Relaxed structures: Rh(001) on LaAlO3(10−10) (rhombohedral perovskite structure)

The metal film is strained to fit the substrate, and the learned potential PET-MAD placed it. DFT then relaxed the substrate's upper half and the film's two nearest planes, with the rest of the film rigid.

The substrate's slab alone (12 Al, 12 La and 36 O atoms), relaxed in r2SCAN+rVV10:
60
Lattice="-2.028 4.9542 0 -12.1024 -4.9542 0 0 0 27.8137" pbc="T T F"
O -9.143 -3.412 5.501
O -4.887 3.45 5.5
La -1.154 -0.43 6.414
La -9.204 1.975 6.414
O -8.427 -0.256 6.62
O -2.165 1.704 6.619
Al -4.099 -1.662 6.667
Al -12.167 0.79 6.667
O -12.676 -0.862 6.94
O -5.618 -0.837 6.94
O -11.534 -3.302 7.31
O -6.52 1.701 7.312
Al -7.066 -0.016 7.87
Al -1.026 2.49 7.869
La -10.05 -1.262 8.011
La -4.028 1.285 8.011
O -3.108 -1.03 8.05
O -11.018 1.033 8.05
O -7.554 -1.738 8.636
O -2.582 3.373 8.636
O -8.498 0.82 8.993
O -1.46 0.888 8.992
O -12.173 -1.861 9.473
O -5.961 0.223 9.473
La -11.146 -4.558 9.594
Al -2.006 -0.817 9.596
Al -10.082 1.654 9.596
La -7.12 2.866 9.595
O -9.612 -2.408 10.194
O -4.518 2.408 10.194
O -3.478 -0.042 10.493
O -10.588 0.069 10.493
Al -11.103 -1.662 11.062
La -8.02 -0.386 11.054
Al -5.059 0.831 11.062
La -1.965 2.083 11.053
O -7.15 -2.687 11.174
O -2.959 4.333 11.174
O -11.653 -3.367 11.652
O -6.646 1.661 11.652
O -12.552 -0.893 12.02
O -5.552 -0.734 12.02
O -9.999 -1.465 12.611
O -4.133 1.465 12.611
La -3.062 -1.208 12.652
La -11.11 1.191 12.652
Al -6.045 -2.458 12.781
Al -14.113 -0.01 12.78
O -8.625 0.779 13.333
O -1.579 0.828 13.333
O -7.489 -1.632 13.719
O -2.461 3.343 13.719
O -10.955 -4.175 14.036
Al -9.012 -0.812 13.984
Al -2.971 1.691 13.984
O -6.715 2.725 14.036
La -11.957 -2.044 14.245
La -5.935 0.505 14.245
O -10.257 -0.946 15.145
O -3.952 0.912 15.144

The strained film alone (40 Rh atoms), relaxed in r2SCAN+rVV10:
40
Lattice="-2.028 4.9542 0 -12.1024 -4.9542 0 0 0 27.8137" pbc="T T F"
Rh -11.263 -4.324 17.415
Rh -8.842 -3.333 17.415
Rh -6.422 -2.343 17.415
Rh -12.277 -1.847 17.415
Rh -4.001 -1.352 17.415
Rh -9.856 -0.856 17.415
Rh -1.581 -0.361 17.415
Rh -7.436 0.135 17.415
Rh -5.015 1.125 17.415
Rh -2.595 2.116 17.415
Rh -10.564 -2.591 19.274
Rh -8.143 -1.6 19.274
Rh -5.723 -0.609 19.274
Rh -11.578 -0.114 19.274
Rh -3.302 0.382 19.274
Rh -9.157 0.877 19.274
Rh -0.882 1.372 19.274
Rh -6.737 1.868 19.274
Rh -4.316 2.859 19.274
Rh -1.896 3.849 19.274
Rh -11.268 -4.325 21.192
Rh -8.847 -3.334 21.192
Rh -6.427 -2.343 21.192
Rh -12.282 -1.848 21.192
Rh -4.006 -1.352 21.192
Rh -9.861 -0.857 21.192
Rh -1.586 -0.361 21.192
Rh -7.441 0.134 21.192
Rh -5.02 1.125 21.192
Rh -2.6 2.116 21.192
Rh -10.564 -2.591 23.086
Rh -8.144 -1.6 23.086
Rh -5.723 -0.609 23.086
Rh -11.578 -0.114 23.086
Rh -3.303 0.382 23.086
Rh -9.158 0.877 23.086
Rh -0.882 1.372 23.086
Rh -6.737 1.868 23.086
Rh -4.317 2.859 23.086
Rh -1.896 3.849 23.086
